Relaxed structures: R-3m TlBiTe2(10-14) on F-43m BN(110)

2 cells of TlBiTe2(10-14) on 9 of BN(110), with [1-210] along [1-1-2]; the film is strained by −0.1% and −2.4% in the plane and +0.3% along its normal. The learned potential PET-MAD placed the film on the substrate, for up to three pairs of terminations. DFT then relaxed up to 6 Å on each side of the interface, with the rest of the substrate held and the rest of the film rigid, and the same atoms of each slab alone.

The interface (99 B, 14 Bi, 99 N, 28 Te and 14 Tl atoms), relaxed in r2SCAN+rVV10:
254
Lattice="2.5531 3.6106 0 -15.3184 10.8317 0 0 0 50.4" pbc="T T F"
N -3.83 2.765 7.425
N -1.277 2.765 7.425
N 1.276 2.765 7.425
N -8.936 6.375 7.425
N -6.383 6.375 7.425
N -3.83 6.375 7.425
N -14.042 9.986 7.425
N -11.489 9.986 7.425
N -8.936 9.986 7.425
B -2.554 3.421 7.644
B 0 3.421 7.644
B -7.66 7.031 7.644
B -5.107 7.031 7.644
B -2.554 7.031 7.644
B -12.766 10.642 7.644
B -10.213 10.642 7.644
B -7.66 10.642 7.644
B -12.766 14.253 7.644
B -1.277 1.801 8.648
B -6.383 5.412 8.648
B -3.83 5.412 8.648
B -1.277 5.412 8.648
B -11.489 9.022 8.648
B -8.936 9.022 8.648
B -6.383 9.022 8.648
B -14.042 12.633 8.648
B -11.489 12.633 8.648
N 0 0.923 8.666
N -5.106 4.534 8.666
N -2.553 4.534 8.666
N 0 4.534 8.666
N -10.213 8.144 8.666
N -7.66 8.144 8.666
N -5.106 8.144 8.666
N -12.766 11.755 8.666
N -10.213 11.755 8.666
N -1.277 2.706 9.973
N 1.276 2.706 9.973
B -2.553 3.607 9.989
B 0 3.607 9.989
N -6.383 6.317 9.973
N -3.83 6.317 9.973
N -1.277 6.317 9.973
B -7.659 7.217 9.989
B -5.106 7.217 9.989
B -2.553 7.217 9.989
N -11.489 9.928 9.973
N -8.936 9.928 9.973
N -6.383 9.928 9.973
B -12.765 10.828 9.989
B -10.212 10.828 9.989
B -7.659 10.828 9.989
N -11.489 13.538 9.973
B -12.765 14.439 9.989
N 0 0.903 11.241
B -1.276 1.805 11.241
B 1.277 1.805 11.241
N -5.106 4.513 11.241
N -2.553 4.513 11.241
N 0 4.513 11.241
B -6.383 5.416 11.241
B -3.83 5.416 11.241
B -1.276 5.416 11.241
N -10.212 8.124 11.241
N -7.659 8.124 11.241
N -5.106 8.124 11.241
B -11.489 9.026 11.241
B -8.936 9.026 11.241
B -6.383 9.026 11.241
N -12.765 11.734 11.241
N -10.212 11.734 11.241
B -11.489 12.637 11.241
B 0 0 12.518
N -3.83 2.708 12.518
N -1.276 2.708 12.518
N 1.277 2.708 12.518
B -5.106 3.611 12.518
B -2.553 3.611 12.518
B 0 3.611 12.518
N -8.936 6.319 12.518
N -6.383 6.319 12.518
N -3.83 6.319 12.518
B -10.212 7.221 12.518
B -7.659 7.221 12.518
B -5.106 7.221 12.518
N -14.042 9.929 12.518
N -11.489 9.929 12.518
N -8.936 9.929 12.518
B -12.765 10.832 12.518
B -10.212 10.832 12.518
N 0 0.903 13.794
B -1.276 1.805 13.794
B 1.277 1.805 13.794
N -5.106 4.513 13.794
N -2.553 4.513 13.794
N 0 4.513 13.794
B -6.383 5.416 13.794
B -3.83 5.416 13.794
B -1.276 5.416 13.794
N -10.212 8.124 13.794
N -7.659 8.124 13.794
N -5.106 8.124 13.794
B -11.489 9.026 13.794
B -8.936 9.026 13.794
B -6.383 9.026 13.794
N -12.765 11.734 13.794
N -10.212 11.734 13.794
B -11.489 12.637 13.794
B 0 0 15.071
N -3.83 2.708 15.071
N -1.276 2.708 15.071
N 1.277 2.708 15.071
B -5.106 3.611 15.071
B -2.553 3.611 15.071
B 0 3.611 15.071
N -8.936 6.319 15.071
N -6.383 6.319 15.071
N -3.83 6.319 15.071
B -10.212 7.221 15.071
B -7.659 7.221 15.071
B -5.106 7.221 15.071
N -14.042 9.929 15.071
N -11.489 9.929 15.071
N -8.936 9.929 15.071
B -12.765 10.832 15.071
B -10.212 10.832 15.071
N 0 0.903 16.347
B -1.276 1.805 16.347
B 1.277 1.805 16.347
N -5.106 4.513 16.347
N -2.553 4.513 16.347
N 0 4.513 16.347
B -6.383 5.416 16.347
B -3.83 5.416 16.347
B -1.276 5.416 16.347
N -10.212 8.124 16.347
N -7.659 8.124 16.347
N -5.106 8.124 16.347
B -11.489 9.026 16.347
B -8.936 9.026 16.347
B -6.383 9.026 16.347
N -12.765 11.734 16.347
N -10.212 11.734 16.347
B -11.489 12.637 16.347
N -1.277 2.704 17.619
N 1.278 2.706 17.617
B -2.554 3.603 17.607
B 0.002 3.602 17.607
N -6.38 6.313 17.617
N -3.831 6.313 17.618
N -1.276 6.312 17.614
B -7.657 7.214 17.61
B -5.105 7.214 17.605
B -2.552 7.211 17.606
N -11.489 9.924 17.617
N -8.938 9.926 17.621
N -6.379 9.924 17.616
B -12.765 10.827 17.611
B -10.215 10.828 17.611
B -7.657 10.822 17.607
N -11.486 13.534 17.622
B -12.763 14.436 17.617
N 0.001 0.917 18.937
N -5.103 4.529 18.926
N -2.556 4.53 18.926
N 0.002 4.529 18.926
B -6.379 5.406 18.949
B -3.828 5.405 18.948
B -1.275 5.403 18.945
N -10.211 8.137 18.93
N -7.661 8.136 18.934
N -5.105 8.143 18.922
B -6.386 9.014 18.947
N -12.767 11.753 18.934
N -10.207 11.753 18.932
B -1.274 1.793 18.954
B 1.273 1.8 18.955
B -11.485 9.018 18.95
B -8.936 9.014 18.954
B -11.488 12.63 18.956
B -2.555 3.429 19.96
B 0.001 3.427 19.958
B -7.657 7.035 19.976
B -5.107 7.043 19.952
B -2.55 7.036 19.957
B -7.656 10.645 19.959
B -12.764 10.651 19.965
B -10.21 10.652 19.962
B -12.768 14.283 20.012
N -3.831 2.756 20.155
N -1.281 2.77 20.165
N 1.275 2.764 20.165
N -8.938 6.367 20.158
N -6.375 6.37 20.161
N -3.83 6.377 20.17
N -14.038 9.982 20.179
N -11.485 9.989 20.161
N -8.934 9.982 20.18
Tl -12.076 12.215 23.105
Te -0.084 0.942 23.216
Tl -4.45 6.727 23.321
Te -7.726 6.373 23.449
Te -3.696 3.516 23.472
Bi -0.522 4.018 23.539
Te -11.339 8.904 23.464
Bi -8.175 9.413 23.594
Tl 0.165 0.791 26.495
Bi -3.746 3.58 26.514
Te -0.603 4.049 26.485
Bi -11.427 8.975 26.496
Tl -7.534 6.239 26.615
Te -8.295 9.478 26.551
Te -11.908 12.03 26.628
Te -4.239 6.619 26.677
Te -3.643 3.493 29.749
Te -11.302 8.909 29.749
Tl -0.341 3.871 29.865
Bi -4.172 6.574 29.862
Tl -8 9.286 29.865
Bi -11.831 11.989 29.862
Te 0.405 0.629 29.969
Te -7.254 6.045 29.969
Te -4.148 6.558 33.018
Te -11.807 11.974 33.018
Bi 0.429 0.612 33.131
Tl -3.399 3.325 33.135
Bi -7.231 6.028 33.131
Tl -11.059 8.741 33.135
Te -0.1 3.695 33.238
Te -7.76 9.111 33.238
Te -7.207 6.013 36.288
Te -14.866 11.429 36.288
Bi -0.077 3.678 36.4
Tl -3.905 6.391 36.404
Bi -7.736 9.094 36.4
Tl -11.564 11.806 36.404
Te -3.159 3.149 36.507
Te -10.818 8.565 36.507
Te 0.022 3.599 39.6
Te -7.637 9.015 39.6
Tl -6.908 5.791 39.714
Te -3.599 6.158 39.742
Tl -14.567 11.207 39.714
Te -11.258 11.573 39.742
Bi -3.02 3.04 39.758
Bi -10.679 8.456 39.758
Bi -3.72 6.235 42.697
Bi -11.379 11.651 42.697
Te -3.097 3.092 42.794
Te -10.756 8.508 42.794
Tl 0.195 3.468 42.975
Te -6.698 5.639 43.022
Tl -7.464 8.884 42.975
Te -14.357 11.055 43.022

The strained slab of R-3m TlBiTe2(10-14) alone (14 Bi, 28 Te and 14 Tl atoms), relaxed in r2SCAN+rVV10:
56
Lattice="2.5531 3.6106 0 -15.3184 10.8317 0 0 0 33.6" pbc="T T F"
Te -0.006 0.951 6.908
Te -7.664 6.366 6.906
Tl -4.368 6.743 6.992
Tl -12.028 12.16 6.993
Te -3.592 3.488 7.138
Te -11.252 8.904 7.139
Bi -0.451 3.973 7.277
Bi -8.109 9.388 7.277
Tl 0.218 0.794 10.173
Bi -3.674 3.546 10.179
Te -0.539 4.037 10.225
Tl -7.441 6.21 10.172
Bi -11.334 8.962 10.18
Te -8.199 9.453 10.225
Te -4.161 6.599 10.345
Te -11.821 12.015 10.345
Te -3.54 3.458 13.423
Te -11.199 8.874 13.423
Tl -0.238 3.835 13.539
Bi -4.07 6.538 13.536
Tl -7.897 9.251 13.539
Bi -11.729 11.954 13.536
Te -7.152 6.01 13.643
Te -14.811 11.426 13.643
Te -4.046 6.523 16.692
Te -11.705 11.939 16.692
Tl -3.297 3.29 16.808
Bi -7.128 5.993 16.805
Tl -10.956 8.706 16.808
Bi -14.787 11.409 16.805
Te 0.002 3.659 16.912
Te -7.657 9.075 16.912
Te -7.104 5.978 19.961
Te -14.763 11.394 19.961
Bi 0.026 3.643 20.074
Tl -3.802 6.355 20.078
Bi -7.633 9.059 20.074
Tl -11.461 11.771 20.078
Te -3.056 3.114 20.181
Te -10.716 8.53 20.181
Te 0.124 3.564 23.274
Te -7.535 8.98 23.274
Bi -2.917 3.005 23.432
Tl -6.806 5.756 23.388
Te -3.496 6.123 23.416
Bi -10.577 8.421 23.432
Tl -14.465 11.172 23.388
Te -11.156 11.538 23.416
Bi -3.618 6.2 26.37
Bi -11.277 11.616 26.37
Te -2.994 3.057 26.468
Te -10.653 8.473 26.468
Tl 0.298 3.433 26.649
Tl -7.362 8.849 26.649
Te -6.596 5.604 26.695
Te -14.255 11.02 26.695
